Crystal record: La2FeIn (P4/mmm)

This crystal was built from Sc2FeIn (P4/mmm; itself a constructed crystal) by replacing Sc by La.

Method
The geometry is from PBEsol (VASP, 500 eV cutoff) under symmetry constraints. Values from the machine-learned potential PET-OMat-S and r2SCAN (VASP) follow a separate relaxation.

Computing times, on virtual CPUs of a shared Intel Xeon server
Method | k-points | One run
PBEsol (VASP) | 12×12×5 | not given
r2SCAN (VASP) | 12×12×5 | not given
PET-OMat-S | n/a | under 1 s on 1 CPU
PBEsol+DMFT (w2dynamics) | 14×14×6 | 6.1 min on 8 CPUs
One run is the wall time to compute the 4-atom cell from scratch, at fixed geometry with those k-points, plus any analysis of its bands, orbitals and charges, which differs between methods. DMFT's k-points and times are for primitive cells, which can have fewer atoms, and one run covers its bands and all the iterations of its loop.

A machine-learned potential finds that this structure, once disturbed, distorts and gains at least 9 meV per atom. Optical values are for the mean permittivity over polarisations, from direct transitions, broadened by 0.1 eV or more, and lack excitons, local fields and phonons. They have a k-mesh of their own (22×22×10), which can leave them a few per cent off. Free electrons have Gaussian fillings of 0.2 eV here, and an assumed damping of 0.1 eV. In tests on known metals, the reflectance of orange or red light was typically 5 points off, but up to 30 in coloured ones such as copper and gold. In tests on known crystals, the index and extinction at 193 nm were typically 0.1 off, and at times 0.6. The density of states is a broadened average over interpolated bands, and can be 20% or more from the value at the Fermi level itself. Bulk La2FeIn was computed with parallel spins. At its relaxed geometry under PBEsol, the lower of two antiparallel starts ends about 25 meV per magnetic atom higher, and no other order was tried.

Structure
The crystal is tetragonal (P4/mmm). Its primitive cell in extended XYZ format, in Å:
4
Lattice="3.4271 0 0 0 3.4271 0 0 0 8.4635" pbc="T T T"
La 0 0 1.704
La 0 0 6.759
Fe 1.714 1.714 0
In 1.714 1.714 4.232

Properties
Formation energy (eV/atom): PBEsol gives −0.067, PET-OMat-S gives −0.090
Spin moment per atom (μB): PBEsol gives 0.24, r2SCAN gives 0.43
Volume per atom (Å³): PBEsol gives 24.85, PET-OMat-S gives 26.89
Reflectance at 589 nm (%): PBEsol gives 60.5
Refractive index at 589 nm: PBEsol gives 2.96
Extinction coefficient at 193 nm: PBEsol gives 2.24
Density of states at E_F (states/eV per atom): PBEsol gives 1.21, r2SCAN gives 1.08

It has no band gap in PBEsol. OFR2 in the program VASP has no result, as it failed a test of convergence. The hybrid HSE06 in the program VASP has no result, as it failed a test of convergence. Dynamical mean-field theory (PBEsol+DMFT in w2dynamics; U = 6.6 eV and J = 0.82 eV on Fe d; no 4f states) describes the paramagnet at 600 K. Such results depend on U and J. The paramagnet is a metal whose quasiparticles are damped, so its mass enhancement is rough. It has a mass enhancement of 1.9 and unscreened d moments of up to 1.3 μB.

Stability
At 0 K, PET-OMat-S finds almost no stiffness against one strain.